Relaxed point defects in Sc2Ni4Al3 (Cmce)

Each is one defect in a periodic cell, named by the atoms that it adds and removes. Nearby atoms may have rearranged, and its site needn't be the most stable one. Unless it was free, the lattice is the bulk crystal's, which may come from another functional.

One interstitial H atom (Al12HNi16Sc8), relaxed in r2SCAN with the lattice free:
37
Lattice="-2.0411 7.0091 0.0029 -0.9748 -14.3698 -7.0298 -1.9537 -28.7376 -0.0075" pbc="T T T"
Al -3.979 -21.701 -6.988
Ni -3.06 -40.605 -6.909
Ni -2.093 -26.228 -6.879
Sc -2.435 -34.553 -6.222
Sc -1.482 -20.182 -6.245
Al -3.79 -32.095 -5.627
Al -2.811 -17.732 -5.602
Ni -2.499 -22.698 -5.305
Ni -1.525 -8.324 -5.322
Ni -2.985 -29.887 -5.209
Ni -2.016 -15.51 -5.231
Al -3.303 -24.917 -4.934
Al -2.324 -10.545 -4.941
Sc -0.969 -12.984 -4.386
Sc -1.951 -27.361 -4.298
Ni -2.577 -33.418 -3.653
Ni -1.605 -19.025 -3.647
Al -4.474 -28.895 -3.522
Al -3.487 -14.504 -3.519
Ni -3.358 -16.987 -3.374
Ni -2.386 -2.641 -3.379
Sc -3.973 -23.061 -2.727
Sc -3.005 -8.75 -2.738
H -1.171 -13.758 -2.525
Al -2.624 -25.501 -2.109
Al -1.65 -11.124 -2.081
Ni -2.935 -20.548 -1.815
Ni -1.923 -6.17 -1.773
Ni -3.42 -27.73 -1.723
Ni -2.481 -13.335 -1.665
Al -2.133 -18.329 -1.401
Al -1.16 -3.945 -1.415
Sc -3.493 -15.881 -0.791
Sc -2.507 -1.514 -0.777
Ni -2.874 -9.799 -0.135
Ni -1.889 4.548 -0.138
Al -3.991 -21.71 -0.011
